Relaxed structures: Fm-3m HfC(100) on P-6m2 WC(10-10)

4 cells of HfC(100) on 5 of WC(10-10), with [01-1] along [1-21-6]; the film is strained by −0.8% and −3.3% in the plane and +0.9% along its normal. The learned potential PET-MAD placed the film on the substrate, for up to three pairs of terminations. DFT then relaxed up to 6 Å on each side of the interface, with the rest of the substrate held and the rest of the film rigid, and the same atoms of each slab alone.

The interface (45 C, 20 Hf and 25 W atoms), relaxed in r2SCAN+rVV10:
90
Lattice="-5.6658 2.9049 0 -2.8329 -5.8098 0 0 0 35.84" pbc="T T F"
W -5.668 -2.905 7.012
W -2.835 -2.905 7.012
W -5.668 0 7.012
W -2.835 0 7.012
W -0.002 0 7.012
C -4.253 -4.358 7.738
C -7.086 -1.453 7.738
C -4.253 -1.453 7.738
C -1.42 -1.453 7.738
C -4.253 1.452 7.738
W -2.834 -4.357 9.443
W -5.667 -1.452 9.443
W -2.834 -1.452 9.443
W -5.667 1.452 9.443
W -2.834 1.452 9.443
C -7.087 -2.905 10.299
C -4.254 -2.905 10.299
C -1.421 -2.905 10.299
C -4.254 0 10.299
C -1.421 0 10.299
W -5.666 -2.905 11.973
W -2.833 -2.905 11.973
W -5.666 0 11.973
W -2.833 0 11.973
W 0 0 11.973
C -4.249 -4.357 12.811
C -7.082 -1.452 12.811
C -4.249 -1.452 12.811
C -1.416 -1.452 12.811
C -4.249 1.452 12.811
W -2.829 -4.356 14.483
W -2.834 -1.457 14.492
W -5.664 -1.448 14.492
W -5.67 1.451 14.483
W -2.833 1.452 14.491
C -7.059 -2.908 15.312
C -4.252 -2.917 15.32
C -4.246 0.012 15.32
C -1.439 0.003 15.312
C -1.416 -2.905 15.361
W 0 0 16.918
W -5.655 -2.913 17.019
W -2.829 -2.899 17.021
W -5.669 -0.006 17.021
W -2.843 0.008 17.019
C -4.249 -1.452 17.5
C -4.116 -4.313 17.939
C -7.031 -1.594 17.947
C -1.466 -1.31 17.947
C -4.382 1.408 17.939
C -3.567 -3.645 19.323
C -6.381 -2.139 19.324
C -2.117 -0.765 19.323
C -4.93 0.741 19.324
Hf -5.665 2.905 19.61
Hf -1.416 -2.905 19.676
Hf -4.249 -1.452 19.657
Hf -2.832 1.453 19.665
Hf -3.549 -3.636 21.936
C -1.416 -2.905 21.885
Hf -6.376 -2.173 21.934
C -4.248 -1.452 21.896
Hf -2.121 -0.732 21.934
C 0.001 0 21.871
Hf -4.948 0.731 21.936
C -2.832 1.453 21.891
C -3.54 -3.631 24.226
C -6.373 -2.179 24.226
Hf -4.248 -1.452 24.226
C -2.124 -0.726 24.226
Hf -7.081 0 24.226
C -4.957 0.726 24.226
Hf -2.832 1.453 24.226
Hf -5.665 2.905 24.226
Hf -3.54 -3.63 26.517
Hf -6.373 -2.177 26.517
Hf -2.124 -0.725 26.517
Hf -4.956 0.728 26.517
C -1.417 -2.906 26.577
C -4.25 -1.453 26.577
C -0.001 -0.001 26.577
C -2.834 1.452 26.577
Hf -1.417 -2.904 28.796
Hf -4.249 -1.452 28.796
Hf 0 0.001 28.796
Hf -2.833 1.453 28.796
C -3.541 -3.632 28.884
C -6.373 -2.179 28.884
C -2.124 -0.727 28.884
C -4.957 0.726 28.884

The strained slab of Fm-3m HfC(100) alone (20 C and 20 Hf atoms), relaxed in r2SCAN+rVV10:
40
Lattice="-5.6658 2.9049 0 -2.8329 -5.8098 0 0 0 22.4" pbc="T T F"
C -3.537 -3.632 6.515
C -6.37 -2.179 6.515
C -2.121 -0.727 6.515
C -4.954 0.726 6.515
Hf -5.662 -4.358 6.606
Hf -8.495 -2.905 6.606
Hf -4.246 -1.453 6.606
Hf -7.079 0 6.606
C -5.662 -4.358 8.85
C -8.495 -2.905 8.85
C -4.246 -1.453 8.85
C -7.079 0 8.85
Hf -3.537 -3.631 8.888
Hf -6.37 -2.179 8.888
Hf -2.121 -0.727 8.888
Hf -4.954 0.726 8.888
Hf -5.662 -4.358 11.2
C -3.537 -3.631 11.2
Hf -8.495 -2.905 11.2
C -6.37 -2.179 11.2
Hf -4.245 -1.453 11.2
C -2.121 -0.727 11.2
Hf -7.078 0 11.2
C -4.954 0.726 11.2
Hf -3.537 -3.63 13.491
Hf -6.37 -2.178 13.491
Hf -2.121 -0.725 13.491
Hf -4.953 0.727 13.491
C -4.247 -1.453 13.55
C -7.08 -0.001 13.55
C -2.831 1.452 13.55
C -5.664 2.904 13.55
Hf -5.663 -4.357 15.769
Hf -8.496 -2.905 15.769
Hf -4.247 -1.452 15.769
Hf -7.079 0 15.769
C -3.538 -3.632 15.857
C -6.371 -2.179 15.857
C -2.121 -0.727 15.857
C -4.954 0.725 15.857
